PbMnBiF (P4/nmm)

PbMnBiF was derived from PbFeBiF (P4/nmm; itself a constructed crystal) by replacing Fe by Mn.

Structure relaxed by PBEsol in the program VASP. Also run on that structure: the hybrid HSE06 (VASP).

Computing times, on virtual CPUs of a shared Intel Xeon server
Method | k-points | One run
PBEsol (VASP) | 10×10×4 | not given
MS-B86bl (VASP) | 10×10×4 | not given
r2SCAN (VASP) | 10×10×4 | not given
HSE06 (VASP) | 8×8×4 | not given
PBEsol+DMFT (w2dynamics) | 8×8×4 | 7 min on 8 CPUs
One run is the wall time to compute the 8-atom cell from scratch, at fixed geometry with those k-points, plus any analysis of its bands, orbitals and charges, which differs between methods. HSE06 (VASP) takes its exact exchange from every second k-point along each axis. DMFT's k-points and times are for primitive cells, which can have fewer atoms, and one run covers its bands and all the iterations of its loop.

The cell's proportions changed by 23% as it relaxed. A machine-learned potential finds that this structure, once disturbed, distorts and gains at least 362 meV per atom. The formation energy's elemental references include antiferromagnetic fcc Mn. HSE06 tends to make a metal's bands too wide and its moments too large, so a GGA is often nearer to measurement. The density of states is a broadened average over interpolated bands, and can be 20% or more from the value at the Fermi level itself. Bulk PbMnBiF was computed with parallel spins. At its relaxed geometry under PBEsol, one antiparallel start ends about 245 meV per magnetic atom lower, so the moment, gap and stability given are not the ground state's.

The crystal is tetragonal (P4/nmm). Its primitive cell in JSON:
{"lattice_angstrom": [[4.1501, 0.0, 0.0], [0.0, 4.1501, 0.0], [0.0, 0.0, 10.0109]], "species": ["F", "F", "Mn", "Mn", "Pb", "Pb", "Bi", "Bi"], "fractional": [[0.0, 0.0, 0.5], [0.5, 0.5, 0.5], [0.0, 0.0, 0.0], [0.5, 0.5, 0.0], [0.5, 0.0, 0.3509], [0.0, 0.5, 0.6491], [0.5, 0.0, 0.8165], [0.0, 0.5, 0.1835]]}

Formation energy (eV/atom): PBEsol gives −0.569
Spin moment per atom (μB): PBEsol gives 0.94, HSE06 gives 1.12
Volume per atom (Å³): PBEsol gives 21.55
Density of states at E_F (states/eV per atom): PBEsol gives 0.59, HSE06 gives 0.18

It has no band gap in PBEsol, and the states at the Fermi level are mainly Mn d. It has none in HSE06 either. r2SCAN in the program VASP disagrees on the formation energy, giving −0.855 eV/atom. The machine-learned potential CHGNet 0.3.0 has no result, as it relaxes the parent to another structure. Dynamical mean-field theory (PBEsol+DMFT in w2dynamics; U = 6.8 eV and J = 0.76 eV on Mn d; a static U of 12 eV on F p) describes the paramagnet at 600 K. Such results depend on U and J, and some true Mott insulators stay metals. The paramagnet is a bad metal, in which d electrons of Mn scatter too strongly to form quasiparticles, so it has no mass enhancement. It has unscreened d moments of up to 3.7 μB.